CsZnCd3PAs2 (Fmmm)

This crystal was built from CsZn4PAs2 (P4/mmm; itself a constructed crystal) by replacing 75% of the Zn by Cd in an ordered pattern.

Structure relaxed by r2SCAN in the program VASP. Also run on that structure: the hybrid HSE06 (VASP). Relaxed separately: PBEsol (VASP) and the machine-learned potential SevenNet-l3i5.

Computing times, on virtual CPUs of a shared Intel Xeon server
Method | k-points | One run
r2SCAN (VASP) | 5×5×5 | 4.1 min on 16 CPUs
PBEsol (VASP) | 5×5×5 | 3.1 min on 4 CPUs
HSE06 (VASP) | 3×3×3 | 15 min on 16 CPUs
SevenNet-l3i5 | n/a | under 1 s on 1 CPU
One run is the wall time to compute the 16-atom cell from scratch, at fixed geometry with those k-points, plus any analysis of its bands, orbitals and charges, which differs between methods.

A machine-learned potential finds that this structure, once disturbed, distorts and gains at least 16 meV per atom. The formation energy's elemental references include orthorhombic P.

Property | Method and value
Band gap (eV) | r2SCAN gives 0.53, HSE06 gives 0.90, PBEsol gives 0.13
Formation energy (eV/atom) | r2SCAN gives −0.336, PBEsol gives −0.214, SevenNet-l3i5 gives −0.241
Volume per atom (Å³) | r2SCAN gives 26.34, PBEsol gives 25.18, SevenNet-l3i5 gives 26.96
Bulk modulus (GPa) | SevenNet-l3i5 gives 26
Harmonic-mean electron mass (m_e) | r2SCAN gives 0.222
Harmonic-mean hole mass (m_e) | r2SCAN gives 0.28

In r2SCAN the gap is direct in this ordered cell; the valence edge is mainly As p and P p; the conduction edge is mainly Cd s and Zn s.

At 0 K, SevenNet-l3i5 finds it unstable, with imaginary vibration at the zone centre (down to 60i cm⁻¹).

The crystal is orthorhombic, Fmmm (No. 69), with a = 8.753 Å, b = 8.938 Å, c = 21.544 Å. Its sites are P 8c (0, 1/4, 1/4); Cd 16j (1/4, 1/4, 0.1729), 8i (0, 0, 0.3290); Zn 8i (0, 0, 0.1718); As 16n (0.235, 0, 0.1047); Cs 8h (0, 0.256, 0).